Relaxed structures: K2Li2SnTe4

The outermost plane of Te on both faces of a (110) film of K2Li2SnTe4 was replaced by S or Se. The film has 18 atoms in its cell. They relaxed, at the in-plane lattice that an earlier step gave it.

A (110) film of K2Li2SnTe4, about 9 Å thick (on the ordered crystal's own axes), relaxed in PBEsol (VASP):
18
Lattice="7.3964 0 0 0 8.6378 0 0 0 20.4036" pbc="T T F"
Te 5.684 6.083 6.309
Te 1.583 2.642 6.588
Li 3.561 4.614 7.245
Sn 7.197 4.379 7.793
K 7.32 8.584 8.174
K 3.636 8.417 8.26
Li 2.498 3.041 9.163
Te 5.335 2.869 9.277
Te 1.684 5.709 9.381
Te 5.382 7.187 11.023
Te 1.637 1.389 11.126
Li 6.196 1.217 11.24
K 7.334 4.479 12.143
K 3.622 4.312 12.23
Sn 3.499 8.517 12.611
Li 7.259 8.282 13.159
Te 5.281 1.617 13.816
Te 1.986 6.813 14.095

A (110) film of K2Li2SnTe4, about 9 Å thick (on the ordered crystal's own axes), with S for the outermost Te, relaxed in PBEsol (VASP):
18
Lattice="7.3964 0 0 0 8.6378 0 0 0 20.7776" pbc="T T F"
Te 1.511 2.779 6.761
S 5.67 6.023 7.001
Li 3.752 4.659 7.514
Sn 7.13 4.46 8.058
K 7.299 8.541 8.284
K 3.689 8.338 8.408
Li 2.47 3.075 9.335
Te 5.301 2.841 9.476
Te 1.674 5.755 9.598
Te 5.372 7.141 11.179
Te 1.603 1.417 11.302
Li 6.168 1.183 11.443
K 7.387 4.558 12.369
K 3.601 4.355 12.494
Sn 3.432 8.437 12.72
Li 0.054 8.237 13.264
S 1.972 6.873 13.777
Te 5.21 1.48 14.017

A (110) film of K2Li2SnTe4, about 9 Å thick (on the ordered crystal's own axes), with Se for the outermost Te, relaxed in PBEsol (VASP):
18
Lattice="7.3964 0 0 0 8.6378 0 0 0 20.7776" pbc="T T F"
Te 1.542 2.732 6.769
Se 5.674 6.053 6.804
Li 3.681 4.635 7.475
Sn 7.157 4.435 8.031
K 7.308 8.563 8.306
K 3.663 8.378 8.427
Li 2.48 3.068 9.346
Te 5.315 2.855 9.473
Te 1.678 5.741 9.592
Te 5.376 7.155 11.186
Te 1.617 1.403 11.305
Li 6.178 1.19 11.432
K 7.361 4.518 12.35
K 3.61 4.334 12.472
Sn 3.459 8.461 12.746
Li 7.379 8.261 13.302
Te 5.24 1.527 14.008
Se 1.976 6.843 13.973
